Relaxed point defects in C2PN3S2 (P-1)

Each is one defect in a periodic cell, named by the atoms that it adds and removes. Nearby atoms may have rearranged, and its site needn't be the most stable one. Unless it was free, the lattice is the bulk crystal's, which may come from another functional.

One N vacancy (C16N23P8S16, charge -3), loosely relaxed in r2SCAN+rVV10:
63
Lattice="-7.2864 -7.7428 -0.0285 -5.6859 1.8054 -9.0576 3.2002 -5.9867 -9.033" pbc="T T T"
N -2.93 -3.517 -16.704
P -3.603 -4.391 -15.453
N -2.737 -5.718 -15.422
P -2.704 -6.85 -14.346
N -3.693 -3.523 -14.207
C -8.083 -7.023 -13.861
S -6.585 -6.846 -13.473
S -8.096 -10.659 -13.441
C -6.552 -10.676 -13.232
N -5.885 -2.813 -13.207
N -5.374 -10.572 -12.922
N -3.337 -6.685 -12.939
P -4.229 -3.198 -12.72
N -3.108 -9.797 -12.167
C -3.234 -2.105 -12.004
N -4.622 -4.561 -11.885
P -3.708 -5.789 -11.701
C -2.25 -9.368 -11.442
N -2.294 -5.424 -10.912
N -10.4 -5.34 -10.915
C -1.13 -5.259 -10.7
C -9.212 -5.227 -10.746
N -4.394 -6.804 -10.592
S -1.163 -8.735 -10.521
S -7.696 -5.03 -10.466
S 0.389 -5.068 -10.387
S -2.89 -1.678 -10.42
C -5.25 -7.618 -10.343
C -5.751 -0.063 -10.339
S -6.341 -8.66 -9.964
S -6.55 -1.344 -9.978
S -3.223 -10.759 -8.449
S -3.828 -3.008 -8.176
C -3.96 -12.048 -7.974
S -10.161 -6.944 -7.74
N -5.482 -5.175 -7.709
C -4.708 -4.173 -7.575
C -8.649 -6.751 -7.414
S -2.111 -6.572 -7.42
S -8.753 -3.198 -7.375
S -0.578 -3.096 -7.448
N -7.468 -6.665 -7.21
C -0.565 -6.559 -7.217
N 0.636 -6.615 -7.102
C -6.678 -10.296 -6.636
C -7.546 -2.609 -6.587
P -6.06 -6.122 -6.519
N -5.112 -7.381 -6.357
N -5.729 -9.914 -5.984
N -6.583 -2.226 -5.972
P -5.104 -8.549 -5.312
N -6.405 -5.344 -5.198
N -4.345 -1.375 -5.158
N -3.544 -9.025 -5.11
C -3.213 -1.127 -4.83
S -2.962 -4.6 -4.433
S -1.73 -0.894 -4.42
C -1.391 -4.609 -4.219
N -5.805 -8.346 -3.939
P -7.056 -5.139 -3.807
N -7.021 -6.293 -2.733
P -6.103 -7.565 -2.634
N -6.844 -8.535 -1.545

One N vacancy (C16N23P8S16, charge +1), loosely relaxed in r2SCAN+rVV10:
63
Lattice="-7.2864 -7.7428 -0.0285 -5.6859 1.8054 -9.0576 3.2002 -5.9867 -9.033" pbc="T T T"
N -2.929 -3.444 -16.687
P -3.629 -4.365 -15.524
N -2.652 -5.569 -15.291
P -2.683 -6.785 -14.302
N -4.001 -3.437 -14.326
C -8.354 -6.666 -14.146
S -8.001 -10.735 -13.723
S -6.905 -6.782 -13.633
C -6.512 -10.662 -13.296
N -5.361 -10.535 -12.954
N -3.372 -6.655 -12.909
P -4.654 -3.313 -12.916
N -3.079 -9.78 -12.212
N -3.961 -1.993 -12.21
N -4.668 -4.521 -11.917
P -3.659 -5.705 -11.707
C -2.152 -9.376 -11.546
C -3.078 -1.615 -11.479
N -2.282 -5.118 -11.033
N -10.376 -5.198 -10.862
C -1.1 -5.075 -10.795
S -0.989 -8.773 -10.721
C -9.178 -5.168 -10.71
S -9.256 -8.78 -10.584
N -4.287 -6.61 -10.484
S -7.648 -5.064 -10.477
S 0.412 -4.946 -10.463
C -4.956 -7.59 -10.243
C -5.734 0.073 -10.119
S -5.801 -8.827 -9.844
S -6.49 -1.204 -9.681
S -4.214 -3.665 -8.364
S -3.076 -10.731 -8.276
C -3.894 -11.989 -7.89
S -1.952 -6.781 -7.925
C -4.786 -4.978 -7.807
S -10.213 -6.881 -7.564
C -0.455 -6.72 -7.518
N -5.214 -6.057 -7.411
S -8.592 -3.311 -7.407
S -0.673 -3.136 -7.425
C -8.712 -6.968 -7.243
N 0.715 -6.729 -7.234
N -7.523 -7.105 -7.005
C -6.852 -10.15 -6.67
C -7.457 -2.605 -6.613
P -6.225 -6.528 -6.221
N -5.921 -9.636 -6.076
N -6.544 -2.115 -5.999
N -3.789 -8.367 -5.555
P -5.382 -8.342 -5.268
N -6.421 -5.428 -5.159
N -4.338 -1.327 -5.1
S -3.158 -4.878 -4.736
C -3.208 -1.195 -4.707
C -1.661 -4.76 -4.329
S -1.734 -1.107 -4.217
N -0.516 -4.587 -4.002
N -5.798 -8.36 -3.782
P -7.047 -5.121 -3.737
N -7.055 -6.264 -2.663
P -6.089 -7.486 -2.496
N -6.74 -8.457 -1.364

One N vacancy (C16N23P8S16, charge -1), loosely relaxed in r2SCAN+rVV10:
63
Lattice="-7.2864 -7.7428 -0.0285 -5.6859 1.8054 -9.0576 3.2002 -5.9867 -9.033" pbc="T T T"
N -3.013 -3.225 -16.315
N -5.064 -4.597 -15.727
C -4.37 -8.304 -15.553
P -3.656 -4.066 -15.07
N -3.497 -7.843 -14.865
N -2.719 -5.307 -14.873
C -8.108 -7.052 -14.011
P -2.772 -6.625 -14.034
N -3.881 -3.066 -13.89
S -7.889 -10.707 -13.582
S -6.697 -6.906 -13.374
C -6.387 -10.715 -13.192
N -6.274 -2.95 -12.952
N -5.239 -10.666 -12.833
N -3.412 -6.635 -12.609
P -4.693 -3.102 -12.524
N -4.558 -4.383 -11.623
C -4.275 -1.596 -11.563
P -3.669 -5.641 -11.422
N -10.321 -5.762 -11.201
S -2.7 -1.541 -11.111
C -5.292 -0.663 -10.96
C -9.222 -5.452 -10.847
N -2.254 -5.218 -10.693
S -0.899 -8.85 -10.629
C -1.049 -5.267 -10.622
S 0.498 -5.298 -10.476
S -7.793 -5.034 -10.371
N -4.386 -6.542 -10.233
C -5.126 -7.497 -10.136
S -6.297 -1.667 -10.071
S -6.075 -8.704 -9.934
S -3.005 -10.969 -8.606
S -3.843 -2.955 -8.154
C -4.808 -4.127 -7.865
C -3.895 -11.983 -7.832
S -10.206 -6.935 -7.754
N -5.589 -5.039 -7.703
S -1.936 -6.783 -7.618
S -0.623 -3.189 -7.598
C -8.701 -6.729 -7.418
S -8.658 -2.991 -7.4
N -7.528 -6.614 -7.18
C -0.497 -6.546 -7.083
C -6.657 -10.267 -6.99
N -5.645 -9.808 -6.526
N -5.075 -7.261 -6.535
P -6.11 -6.08 -6.546
P -5.062 -8.546 -5.63
N -3.494 -9.025 -5.478
N -6.355 -5.251 -5.25
N -4.449 -1.239 -4.941
S -3.229 -4.962 -4.652
C -3.264 -1.149 -4.745
S -1.734 -1.124 -4.497
N -5.798 -8.582 -4.273
C -1.736 -4.856 -4.21
P -6.906 -5.264 -3.787
N -6.172 -4.003 -3.014
P -6.082 -7.909 -2.874
N -6.885 -6.545 -2.909
C -5.25 -3.533 -2.4
N 0.387 -1.16 -1.879

One N vacancy (C16N23P8S16, charge -2, atomic moments summing to 0.5 μB), loosely relaxed in r2SCAN+rVV10:
63
Lattice="-7.2864 -7.7428 -0.0285 -5.6859 1.8054 -9.0576 3.2002 -5.9867 -9.033" pbc="T T T"
N -2.983 -3.239 -16.284
N -5.027 -4.642 -15.743
C -4.378 -8.338 -15.487
P -3.62 -4.125 -15.06
N -2.674 -5.376 -14.944
N -3.491 -7.885 -14.811
C -8.137 -7.008 -13.978
P -2.742 -6.644 -14.031
N -3.843 -3.189 -13.851
S -7.921 -10.771 -13.551
S -6.733 -6.862 -13.324
C -6.411 -10.788 -13.199
N -6.238 -3.085 -12.975
N -5.261 -10.719 -12.846
N -3.393 -6.569 -12.616
P -4.654 -3.084 -12.475
N -3.024 -9.961 -12.068
C -4.317 -1.535 -11.68
S -9.934 -9.049 -11.513
N -4.504 -4.342 -11.516
C -2.106 -9.49 -11.444
P -3.63 -5.613 -11.392
N -10.261 -5.666 -11.269
C -5.318 -0.697 -11.002
C -9.191 -5.375 -10.83
N -2.192 -5.246 -10.667
S -0.942 -8.833 -10.65
C -0.988 -5.322 -10.609
S 0.558 -5.395 -10.472
S -7.786 -4.944 -10.289
N -4.331 -6.566 -10.222
S -6.592 -1.508 -10.241
C -5.117 -7.483 -10.135
S -6.122 -8.65 -9.951
S -3.016 -10.966 -8.602
S -3.963 -2.886 -8.314
C -4.862 -4.076 -7.906
C -3.884 -11.994 -7.816
S -10.216 -6.918 -7.772
N -5.604 -5.002 -7.668
S -1.896 -6.837 -7.641
S -0.631 -3.201 -7.571
C -8.714 -6.705 -7.426
S -8.686 -3.009 -7.319
N -7.542 -6.589 -7.189
C -0.456 -6.598 -7.104
C -6.669 -10.282 -6.944
N -5.091 -7.279 -6.611
N -5.669 -9.82 -6.46
P -6.112 -6.083 -6.547
P -5.083 -8.51 -5.623
N -3.51 -8.98 -5.468
N -6.35 -5.324 -5.213
N -4.43 -1.28 -4.917
C -3.246 -1.212 -4.703
S -3.209 -5.015 -4.649
S -1.721 -1.207 -4.425
N -5.836 -8.437 -4.294
C -1.703 -4.945 -4.22
P -6.921 -5.291 -3.755
P -6.066 -7.893 -2.823
N -6.887 -6.521 -2.812
N 0.496 -1.166 -1.821

One interstitial N atom (C16N25P8S16, charge +1), loosely relaxed in r2SCAN+rVV10:
65
Lattice="-7.2864 -7.7428 -0.0285 -5.6859 1.8054 -9.0576 3.2002 -5.9867 -9.033" pbc="T T T"
N -5.161 -5.185 -15.894
P -3.828 -4.392 -15.376
N -2.678 -5.453 -15.13
S -7.853 -10.756 -14.597
N -9.226 -7.522 -14.157
P -2.734 -6.731 -14.204
N -4.104 -3.389 -14.222
C -6.447 -10.881 -13.777
C -8.079 -7.389 -13.806
S -6.59 -7.324 -13.366
N -5.387 -10.909 -13.274
N -3.406 -6.642 -12.803
P -4.707 -3.276 -12.785
N -3.32 -9.759 -12.296
N -3.959 -2.002 -12.061
N -4.722 -4.509 -11.818
C -2.433 -9.331 -11.58
P -3.738 -5.705 -11.596
C -3.004 -1.608 -11.442
N -10.301 -5.2 -10.967
N -2.374 -5.146 -10.86
C -9.101 -5.159 -10.83
C -1.173 -5.091 -10.75
S -9.084 -8.761 -10.682
S -1.338 -8.719 -10.68
S -7.57 -5.031 -10.618
S 0.363 -4.964 -10.553
N -4.403 -6.623 -10.413
C -5.021 -7.636 -10.178
C -5.823 0.208 -10.22
S -5.807 -8.911 -9.786
S -6.779 -0.939 -9.82
S -3.311 -11.051 -8.545
S -4.025 -2.842 -8.362
C -4.233 -12.183 -8.025
C -4.59 -4.196 -7.887
N -9.421 -5.979 -7.81
S -2.105 -6.98 -7.658
S -8.645 -2.87 -7.653
N -4.994 -5.295 -7.58
N 2.315 -5.332 -7.639
C -8.276 -6.347 -7.539
N -7.13 -6.7 -7.418
S -0.651 -3.164 -7.419
C -0.627 -6.938 -7.211
S -10.777 -6.398 -6.929
C -7.54 -2.335 -6.705
C -6.762 -10.31 -6.629
P -5.807 -6.218 -6.519
N -4.921 -7.458 -6.228
N -5.819 -9.915 -5.988
N -6.654 -2 -5.957
N -6.284 -5.305 -5.336
P -5.042 -8.678 -5.248
N -4.406 -1.327 -5.041
S -3.159 -4.76 -4.657
C -3.248 -1.161 -4.743
S -1.743 -1.023 -4.385
C -1.681 -4.649 -4.192
P -6.923 -5.205 -3.931
N -5.684 -8.494 -3.84
N -0.55 -4.496 -3.806
N -6.944 -6.339 -2.879
P -5.973 -7.562 -2.63
N -6.661 -8.427 -1.423

One interstitial N atom (C16N25P8S16, charge +3), loosely relaxed in r2SCAN+rVV10:
65
Lattice="-7.2864 -7.7428 -0.0285 -5.6859 1.8054 -9.0576 3.2002 -5.9867 -9.033" pbc="T T T"
N -3.019 -3.63 -16.687
S -5.873 -9.16 -16.475
N -5.045 -5.091 -16.131
P -3.71 -4.427 -15.464
N -2.702 -5.605 -15.099
P -2.857 -7.034 -14.554
N -4.019 -3.475 -14.278
N -9.003 -6.971 -14.032
S -8.03 -10.648 -13.851
C -7.884 -6.886 -13.708
N -5.287 -7.029 -13.613
C -6.538 -10.603 -13.413
N -4.104 -6.81 -13.189
N -5.392 -10.493 -13.052
P -4.634 -3.254 -12.867
S -6.59 -6.342 -12.766
N -3.178 -9.779 -12.128
N -3.86 -2.062 -12.099
N -4.688 -4.54 -11.885
N -2.201 -5.625 -11.758
P -3.779 -5.776 -11.724
C -2.938 -1.588 -11.478
C -2.222 -9.466 -11.449
C -1.182 -5.299 -11.149
S -9.101 -8.646 -10.688
C -9.253 -4.894 -10.679
S -1.046 -8.956 -10.579
N -4.225 -6.717 -10.527
S 0.138 -4.919 -10.482
S -7.768 -4.707 -10.251
C -5.706 0.216 -10.172
C -4.936 -7.637 -10.137
S -6.524 -1.021 -9.732
S -5.801 -8.777 -9.597
S -3.304 -10.939 -8.577
S -3.711 -3.116 -8.332
C -4.035 -12.178 -8.019
C -4.639 -4.29 -7.926
S -2.051 -6.851 -7.676
S -10.1 -6.834 -7.683
N -5.375 -5.225 -7.69
C -8.581 -6.733 -7.39
C -0.544 -6.833 -7.335
S -0.295 -3.16 -7.31
N -7.385 -6.712 -7.198
C -7.785 -2.601 -6.842
C -6.398 -10.311 -6.541
P -6.05 -6.098 -6.479
N -6.721 -2.206 -6.378
N -5.047 -7.304 -6.228
N -5.442 -9.894 -5.908
N -6.377 -5.145 -5.294
P -5.046 -8.472 -5.216
N -4.748 -1.665 -4.862
S -3.069 -4.936 -4.685
C -3.559 -1.4 -4.69
S -2.072 -1.163 -4.427
C -1.602 -4.72 -4.244
P -7.058 -5.078 -3.888
N -0.468 -4.49 -3.881
N -5.589 -8.425 -3.775
N -7.112 -6.348 -2.963
P -6.053 -7.441 -2.626
N -4.729 -6.772 -1.929
N -6.657 -8.348 -1.421

One interstitial N atom (C16N25P8S16, charge -1), loosely relaxed in r2SCAN+rVV10:
65
Lattice="-7.2864 -7.7428 -0.0285 -5.6859 1.8054 -9.0576 3.2002 -5.9867 -9.033" pbc="T T T"
P -3.751 -4.353 -15.59
N -2.803 -5.59 -15.499
P -2.766 -6.787 -14.457
N -3.999 -3.483 -14.319
C -8.045 -7.181 -13.981
S -7.973 -10.817 -13.755
S -6.535 -7.107 -13.603
C -6.484 -10.757 -13.294
N -3.563 -6.571 -13.113
N -5.356 -10.659 -12.895
P -4.651 -3.289 -12.918
N -3.145 -9.701 -12.162
N -3.9 -1.995 -12.219
N -4.689 -4.472 -11.89
P -3.727 -5.717 -11.838
C -2.221 -9.257 -11.528
C -3.025 -1.61 -11.485
N -2.284 -5.224 -11.227
C -1.147 -5.129 -10.854
S -1.068 -8.619 -10.702
C -9.083 -5.105 -10.667
S -9.209 -8.767 -10.585
N -4.298 -6.648 -10.616
N -10.294 -5.155 -10.641
S -7.538 -4.999 -10.638
S 0.321 -4.948 -10.368
C -5.007 -7.541 -10.222
C -5.734 0.148 -10.216
S -6.595 -1.091 -9.844
S -5.884 -8.671 -9.63
S -3.904 -3.263 -8.45
S -3.191 -10.724 -8.36
C -4.044 -11.956 -7.964
C -4.84 -4.414 -7.974
S -2.204 -6.832 -7.653
N -5.582 -5.311 -7.675
N 2.561 -5.182 -7.698
S -8.704 -3.283 -7.597
C -0.678 -6.682 -7.397
S -0.61 -3.061 -7.303
N 0.51 -6.594 -7.232
N -7.665 -6.64 -7.097
S -10.15 -7.592 -6.852
C -7.585 -2.59 -6.769
C -6.747 -10.243 -6.441
P -6.247 -6.218 -6.449
C -8.457 -7.362 -6.323
N -5.169 -7.376 -6.242
N -6.692 -2.114 -6.119
N -5.84 -9.879 -5.736
C -3.333 -0.787 -5.418
N -3.511 -9.089 -5.247
P -5.06 -8.514 -5.189
N -8.13 -7.91 -5.167
N -6.338 -5.232 -5.204
N -4.477 -1.296 -5.103
S -3.143 -4.775 -4.708
C -1.644 -4.662 -4.317
S -2 -1.021 -4.344
N -0.489 -4.503 -4.002
P -6.962 -5.104 -3.797
N -5.4 -8.326 -3.68
N -6.861 -6.237 -2.713
P -5.902 -7.453 -2.502
N -6.66 -8.425 -1.406

One interstitial N atom (C16N25P8S16, charge -3), loosely relaxed in r2SCAN+rVV10:
65
Lattice="-7.2864 -7.7428 -0.0285 -5.6859 1.8054 -9.0576 3.2002 -5.9867 -9.033" pbc="T T T"
N -3.213 -3.7 -16.819
P -3.857 -4.538 -15.539
N -2.957 -5.77 -15.303
N -3.832 -8.255 -14.777
N -4.028 -3.462 -14.4
P -2.976 -7.039 -14.331
N -9.344 -7.409 -14.162
S -7.921 -11.082 -13.899
C -8.171 -7.25 -13.914
S -6.647 -7.189 -13.65
C -6.45 -10.886 -13.429
N -5.333 -10.684 -13.035
P -4.599 -3.327 -12.957
N -3.321 -6.745 -12.81
N -3.793 -2.07 -12.265
N -3.238 -9.772 -11.981
N -4.652 -4.554 -11.997
P -3.639 -5.719 -11.72
C -2.858 -1.691 -11.607
C -2.359 -9.328 -11.287
N -2.248 -5.087 -11.094
N -10.268 -5.164 -11.027
S -8.96 -8.834 -10.83
C -9.081 -5.171 -10.819
C -1.085 -5.086 -10.797
S -7.559 -5.082 -10.53
S -1.27 -8.709 -10.368
N -12.236 -6.653 -10.404
N -4.265 -6.521 -10.42
S 0.419 -5.001 -10.404
C -5.724 0.168 -10.185
C -4.905 -7.467 -10.045
S -6.651 -1 -9.796
S -5.721 -8.673 -9.496
S -3.791 -3.281 -8.774
S -3.061 -11.171 -8.269
C -4.047 -12.326 -7.972
S -9.975 -6.933 -7.882
C -5.148 -3.881 -7.881
N -6.204 -3.135 -7.726
S -8.802 -2.865 -7.682
S -2.292 -6.327 -7.648
N -5.096 -5.181 -7.474
C -8.527 -6.63 -7.366
S -0.785 -2.968 -7.439
C -0.796 -6.568 -7.336
N 0.367 -6.787 -7.082
N -7.416 -6.46 -6.96
C -7.225 -2.779 -7
C -6.867 -10.202 -6.623
P -5.887 -6.011 -6.412
N -5.099 -7.385 -6.236
N -5.934 -9.863 -5.936
P -5.167 -8.567 -5.245
N -4.503 -1.399 -5.244
N -6.152 -5.268 -5.031
C -3.383 -1.222 -4.871
S -3.113 -4.721 -4.531
S -1.897 -1.03 -4.389
C -1.599 -4.628 -4.201
N -0.428 -4.491 -3.945
N -5.79 -8.438 -3.815
P -6.968 -5.139 -3.736
N -7.017 -6.316 -2.683
P -6.014 -7.521 -2.579

One interstitial N atom (C16N25P8S16, charge +2, atomic moments summing to 0.7 μB), loosely relaxed in r2SCAN+rVV10:
65
Lattice="-7.2864 -7.7428 -0.0285 -5.6859 1.8054 -9.0576 3.2002 -5.9867 -9.033" pbc="T T T"
N -3.025 -3.56 -16.686
S -5.84 -9.145 -16.455
N -5.056 -5.026 -16.202
P -3.694 -4.443 -15.498
N -2.694 -5.645 -15.246
P -2.887 -6.985 -14.507
N -4.009 -3.54 -14.27
N -8.999 -6.982 -14.029
S -8.036 -10.663 -13.83
C -7.882 -6.834 -13.707
N -5.287 -7.122 -13.6
C -6.544 -10.612 -13.397
N -4.029 -6.784 -13.178
N -5.397 -10.508 -13.043
N -6.148 -2.743 -12.955
S -6.564 -6.238 -12.875
P -4.622 -3.312 -12.864
N -3.17 -9.804 -12.126
N -3.862 -2.078 -12.133
P -3.772 -5.822 -11.768
N -2.185 -5.635 -11.774
N -4.661 -4.55 -11.841
C -2.219 -9.469 -11.456
C -2.958 -1.597 -11.495
C -1.194 -5.291 -11.141
S -9.134 -8.64 -10.698
C -9.257 -4.897 -10.668
S -1.043 -8.934 -10.595
N -4.205 -6.729 -10.515
S 0.112 -4.885 -10.444
C -4.942 -7.64 -10.165
S -7.773 -4.716 -10.244
C -5.716 0.187 -10.179
S -5.843 -8.773 -9.658
S -6.532 -1.052 -9.739
S -3.284 -10.877 -8.555
S -3.717 -3.116 -8.311
C -4.033 -12.115 -8.011
C -4.643 -4.293 -7.912
S -10.118 -6.847 -7.651
S -2.077 -6.849 -7.681
N -5.38 -5.227 -7.679
C -0.558 -6.801 -7.369
C -8.595 -6.739 -7.381
S -0.308 -3.163 -7.274
N -7.399 -6.713 -7.2
C -7.755 -2.601 -6.792
C -6.4 -10.32 -6.515
P -6.054 -6.117 -6.476
N -6.696 -2.219 -6.317
N -5.052 -7.322 -6.246
N -5.436 -9.905 -5.895
N -6.384 -5.178 -5.278
P -5.019 -8.477 -5.215
N -4.738 -1.589 -4.847
S -3.081 -4.912 -4.688
C -3.554 -1.349 -4.676
S -2.055 -1.137 -4.395
C -1.603 -4.744 -4.252
P -7.066 -5.092 -3.878
N -5.592 -8.414 -3.785
N -7.123 -6.353 -2.943
P -6.054 -7.45 -2.62
N -4.735 -6.774 -1.914
N -6.666 -8.376 -1.425

One interstitial N atom (C16N25P8S16, charge -2, atomic moments summing to 0.7 μB), loosely relaxed in r2SCAN+rVV10:
65
Lattice="-7.2864 -7.7428 -0.0285 -5.6859 1.8054 -9.0576 3.2002 -5.9867 -9.033" pbc="T T T"
N -3.116 -3.571 -16.783
P -3.787 -4.466 -15.563
N -2.846 -5.673 -15.327
N -3.896 -8.031 -14.673
N -4.089 -3.456 -14.4
P -2.843 -6.896 -14.31
N -9.346 -7.387 -14.157
C -8.163 -7.253 -13.954
S -7.968 -11.104 -13.871
S -6.625 -7.228 -13.75
C -6.509 -10.863 -13.385
N -5.404 -10.634 -12.968
P -4.643 -3.322 -12.952
N -3.026 -6.544 -12.782
N -3.867 -2.038 -12.27
N -3.218 -9.755 -12.061
N -4.649 -4.538 -11.971
P -3.577 -5.647 -11.67
C -2.914 -1.662 -11.632
C -2.322 -9.319 -11.387
N -10.316 -5.181 -11.003
S -9.003 -8.826 -10.859
C -9.12 -5.204 -10.844
N -2.309 -4.964 -10.846
C -1.119 -4.965 -10.656
S -7.588 -5.149 -10.6
S -1.202 -8.687 -10.509
N -4.256 -6.565 -10.484
S 0.409 -4.897 -10.375
C -5.781 0.172 -10.212
C -4.901 -7.511 -10.121
S -6.668 -1.032 -9.833
S -5.722 -8.72 -9.587
S -3.868 -3.298 -8.69
S -2.987 -11.034 -8.275
C -3.958 -12.196 -7.947
C -5.25 -3.913 -7.858
S -10.046 -7.036 -7.845
S -2.233 -6.565 -7.589
N -5.332 -5.225 -7.617
N -6.043 -2.922 -7.525
C -8.572 -6.826 -7.371
C -0.698 -6.651 -7.374
S -0.79 -3.006 -7.406
S -8.567 -3.483 -7.331
N 0.497 -6.76 -7.226
N -7.435 -6.749 -6.998
C -7.141 -2.785 -6.737
C -6.869 -10.184 -6.629
P -6.003 -6.061 -6.461
N -5.055 -7.315 -6.196
N -5.92 -9.806 -5.99
N -4.444 -1.455 -5.364
P -5.158 -8.537 -5.25
N -6.318 -5.226 -5.148
C -3.345 -1.261 -4.919
S -3.16 -4.782 -4.589
S -1.896 -1.063 -4.364
C -1.653 -4.678 -4.227
N -0.49 -4.536 -3.944
N -5.81 -8.438 -3.83
P -7.029 -5.111 -3.787
N -7.024 -6.289 -2.74
P -6.049 -7.509 -2.605
N -6.647 -8.428 -1.383

One interstitial S atom (C16N24P8S17, charge -2), loosely relaxed in r2SCAN+rVV10:
65
Lattice="-7.2864 -7.7428 -0.0285 -5.6859 1.8054 -9.0576 3.2002 -5.9867 -9.033" pbc="T T T"
N -3.087 -3.434 -16.683
N -5.045 -4.993 -16.166
P -3.686 -4.373 -15.481
N -2.652 -5.538 -15.306
S -7.126 -10.307 -14.664
P -2.709 -6.725 -14.277
N -4.068 -3.45 -14.289
C -8.03 -6.936 -13.958
S -6.552 -6.829 -13.496
C -6.826 -11.089 -13.217
N -3.373 -6.571 -12.892
N -6.154 -2.808 -12.876
P -4.57 -3.307 -12.825
S -1.058 -4.097 -12.589
N -5.736 -11.225 -12.528
N -3.594 -9.666 -12.322
N -3.903 -1.922 -12.212
N -4.479 -4.442 -11.771
C -10.205 -9.251 -11.68
C -2.626 -9.307 -11.696
P -3.505 -5.691 -11.58
N -10.089 -5.257 -10.967
C -1.011 -4.933 -10.998
S -1.405 -8.778 -10.882
S -8.976 -8.648 -10.946
C -8.909 -5.189 -10.761
N -2.188 -5.459 -10.712
N -12.179 -6.559 -10.473
N -4.394 -6.624 -10.522
S -7.387 -5.051 -10.469
C -5.695 0.3 -10.258
C -5.018 -7.603 -10.217
S 0.33 -5.045 -10.022
S -6.683 -0.842 -9.909
S -5.824 -8.855 -9.754
S -3.095 -10.902 -8.506
S -3.95 -3.113 -8.398
C -3.973 -12.065 -7.977
C -4.912 -4.221 -7.89
S -8.492 -2.743 -7.901
S -10.176 -7.234 -7.797
S -2.043 -6.89 -7.726
N -5.692 -5.076 -7.557
C -8.671 -6.997 -7.519
C -0.535 -6.791 -7.384
N -7.482 -6.86 -7.344
S -0.568 -3.148 -7.321
C -7.457 -2.305 -6.833
C -6.689 -10.19 -6.605
P -6.324 -6.104 -6.432
N -5.171 -7.138 -6.158
N -5.718 -9.716 -6.064
N -6.636 -2.032 -5.989
N -3.476 -8.879 -5.293
P -5.053 -8.43 -5.286
N -6.969 -5.269 -5.311
N -4.371 -1.342 -5.136
S -3.064 -4.936 -4.698
C -3.248 -1.134 -4.744
S -1.778 -0.975 -4.264
C -1.59 -4.78 -4.218
N -5.599 -8.458 -3.825
P -7.382 -5.186 -3.785
N -6.635 -6.185 -2.819
P -5.826 -7.465 -2.634

One interstitial S atom (C16N24P8S17, charge -1, atomic moments summing to 0.7 μB), loosely relaxed in r2SCAN+rVV10:
65
Lattice="-7.2864 -7.7428 -0.0285 -5.6859 1.8054 -9.0576 3.2002 -5.9867 -9.033" pbc="T T T"
N -3.068 -3.422 -16.693
N -5.04 -4.953 -16.212
P -3.682 -4.36 -15.496
N -2.667 -5.539 -15.312
S -7.145 -10.392 -14.621
P -2.701 -6.733 -14.294
N -4.064 -3.448 -14.298
C -8.033 -6.905 -13.995
S -6.553 -6.8 -13.532
C -6.762 -11.124 -13.146
N -3.332 -6.57 -12.889
N -6.151 -2.808 -12.876
P -4.569 -3.283 -12.837
S -1.046 -4.045 -12.685
N -5.721 -11.287 -12.409
N -3.622 -9.687 -12.305
N -3.894 -1.902 -12.236
N -4.444 -4.414 -11.776
C -2.645 -9.322 -11.689
C -10.191 -9.246 -11.701
P -3.513 -5.681 -11.6
C -1.003 -4.924 -11.066
S -8.948 -8.668 -10.972
S -1.412 -8.805 -10.896
N -10.076 -5.304 -10.933
N -2.148 -5.435 -10.765
C -8.895 -5.209 -10.741
N -12.187 -6.594 -10.461
N -4.34 -6.598 -10.494
S -7.375 -5.042 -10.459
C -4.979 -7.567 -10.182
S 0.411 -4.945 -10.185
C -5.706 0.268 -10.241
S -6.705 -0.863 -9.888
S -5.798 -8.797 -9.695
S -3.08 -10.873 -8.481
S -3.99 -3.113 -8.363
C -3.955 -12.047 -7.972
S -10.192 -7.28 -7.834
S -2.024 -6.796 -7.831
C -4.962 -4.211 -7.849
S -8.555 -2.786 -7.824
C -8.693 -7.031 -7.532
N -5.751 -5.056 -7.515
C -0.527 -6.74 -7.434
N -7.508 -6.882 -7.342
S -0.599 -3.114 -7.314
C -7.495 -2.332 -6.789
C -6.695 -10.176 -6.611
P -6.381 -6.109 -6.42
N -5.73 -9.705 -6.062
N -5.215 -7.11 -6.114
N -6.647 -2.038 -5.981
N -3.478 -8.847 -5.329
P -5.062 -8.421 -5.276
N -7.077 -5.314 -5.288
N -4.364 -1.344 -5.162
C -3.239 -1.156 -4.769
S -3.057 -4.968 -4.693
S -1.768 -1.017 -4.286
C -1.587 -4.793 -4.213
N -5.583 -8.477 -3.808
P -7.356 -5.221 -3.743
N -6.609 -6.204 -2.792
P -5.806 -7.502 -2.605
